Relaxed point defects in Hf5N9Y6 (R3m)

Each is one defect in a periodic cell, named by the atoms that it adds and removes. Nearby atoms may have rearranged, and its site needn't be the most stable one. Unless it was free, the lattice is the bulk crystal's, which may come from another functional.

O in place of one N atom (Hf40N71OY48, net moment 0.9 μB), relaxed in r2SCAN:
160
Lattice="-6.6509 5.7602 -0.0006 6.6509 5.7602 -0.0006 0 1.9232 -30.3029" pbc="T T T"
N 0 3.849 -29.131
N -4.988 6.73 -29.132
N -1.663 6.73 -29.132
N 1.663 6.73 -29.132
N 4.988 6.73 -29.132
N -3.325 9.61 -29.132
N 0 9.61 -29.132
N 3.325 9.61 -29.132
Y -3.325 5.769 -27.667
Y 0 5.769 -27.667
Y 3.325 5.769 -27.667
Y -4.988 8.649 -27.667
Y -1.663 8.649 -27.667
Y 1.663 8.649 -27.667
Y 4.988 8.649 -27.667
Y 0 11.529 -27.667
N 0 1.93 -26.152
N -1.663 4.81 -26.152
N 1.663 4.81 -26.152
N -3.326 7.69 -26.152
N 0 7.69 -26.152
N 3.326 7.69 -26.152
N -1.663 10.57 -26.153
N 1.663 10.57 -26.153
Hf 0 3.851 -24.912
Hf -4.988 6.731 -24.912
Hf -1.663 6.731 -24.912
Hf 1.663 6.731 -24.912
Hf 4.988 6.731 -24.912
Hf -3.325 9.611 -24.912
Hf 0 9.611 -24.912
Hf 3.325 9.611 -24.912
N -3.325 5.77 -23.713
N 0 5.77 -23.713
N 3.325 5.77 -23.713
N -4.988 8.65 -23.713
N -1.663 8.65 -23.713
N 1.663 8.65 -23.713
N 4.988 8.65 -23.713
N 0 11.531 -23.713
Y 0 1.931 -22.221
Y -1.663 4.811 -22.222
Y 1.663 4.811 -22.222
Y -3.326 7.691 -22.222
Y 0 7.691 -22.222
Y 3.326 7.691 -22.222
Y -1.662 10.571 -22.222
Y 1.662 10.571 -22.222
Y 0 3.836 -19.06
Y -4.988 6.716 -19.059
Y -1.663 6.717 -19.057
Y 1.663 6.717 -19.057
Y 4.988 6.716 -19.059
Y -3.326 9.596 -19.058
Y 0 9.597 -19.055
Y 3.326 9.596 -19.058
N -1.663 2.876 -17.58
N 1.663 2.876 -17.58
N -3.325 5.756 -17.579
N 0 5.758 -17.579
N 3.325 5.756 -17.579
N -1.663 8.637 -17.579
N 1.663 8.637 -17.579
N 0 11.515 -17.58
Hf 0 1.914 -16.387
Hf -1.66 4.798 -16.386
Hf 1.66 4.798 -16.386
Hf -3.324 7.673 -16.385
Hf 0 7.677 -16.379
Hf 3.324 7.673 -16.385
Hf -1.668 10.554 -16.384
Hf 1.668 10.554 -16.384
N 0 3.831 -15.123
N -4.993 6.719 -15.122
N -1.663 6.717 -15.131
N 1.663 6.717 -15.131
N 4.993 6.719 -15.122
N -3.333 9.592 -15.123
N 0 9.604 -15.121
N 3.333 9.592 -15.123
Y -1.683 2.889 -13.651
Y 1.683 2.889 -13.651
Y 0 11.493 -13.65
Y -3.326 5.759 -13.623
Y 0 5.758 -13.624
Y 3.326 5.759 -13.623
Y -1.662 8.635 -13.622
Y 1.662 8.635 -13.622
O 0 1.917 -12.215
N -1.653 4.778 -12.21
N 1.653 4.778 -12.21
N -3.347 7.677 -12.211
N 0 7.677 -12.21
N 3.347 7.677 -12.211
N -1.652 10.576 -12.211
N 1.652 10.576 -12.211
Y -3.325 3.836 -10.801
Y 3.325 3.836 -10.801
Y 0 3.86 -10.777
Y -4.969 6.707 -10.776
Y -1.662 6.718 -10.802
Y 1.662 6.718 -10.802
Y 4.969 6.707 -10.776
Y 0 9.597 -10.801
N -1.659 2.876 -9.273
N 1.659 2.876 -9.273
N -3.333 5.763 -9.274
N 0 5.751 -9.275
N 3.333 5.763 -9.274
N -1.663 8.638 -9.266
N 1.663 8.638 -9.266
N 0 11.522 -9.273
Hf 0 1.921 -8.038
Hf -1.667 4.8 -8.043
Hf 1.667 4.8 -8.043
Hf -3.324 7.68 -8.04
Hf 0 7.675 -8.045
Hf 3.324 7.68 -8.04
Hf -1.66 10.556 -8.04
Hf 1.66 10.556 -8.04
N -3.326 3.839 -6.83
N 0 3.839 -6.83
N 3.326 3.839 -6.83
N -4.988 6.719 -6.83
N -1.663 6.718 -6.831
N 1.663 6.718 -6.831
N 4.988 6.719 -6.83
N 0 9.598 -6.83
Y -1.663 2.88 -5.293
Y 1.663 2.88 -5.293
Y -3.326 5.759 -5.294
Y 0 5.759 -5.295
Y 3.326 5.759 -5.294
Y -1.663 8.639 -5.295
Y 1.663 8.639 -5.295
Y 0 11.52 -5.292
N 0 1.92 -3.833
N -4.988 4.799 -3.832
N -1.663 4.8 -3.833
N 1.663 4.8 -3.833
N 4.988 4.799 -3.832
N -3.325 7.68 -3.832
N 0 7.679 -3.833
N 3.325 7.68 -3.832
Hf -3.325 3.839 -2.63
Hf 0 3.838 -2.629
Hf 3.325 3.839 -2.63
Hf -4.988 6.718 -2.63
Hf -1.663 6.719 -2.631
Hf 1.663 6.719 -2.631
Hf 4.988 6.718 -2.63
Hf 0 9.599 -2.63
Hf 0 0.007 -0.037
Hf -1.663 2.887 -0.037
Hf 1.663 2.887 -0.037
Hf -3.326 5.767 -0.037
Hf 0 5.766 -0.037
Hf 3.326 5.767 -0.037
Hf -1.663 8.647 -0.038
Hf 1.663 8.647 -0.038
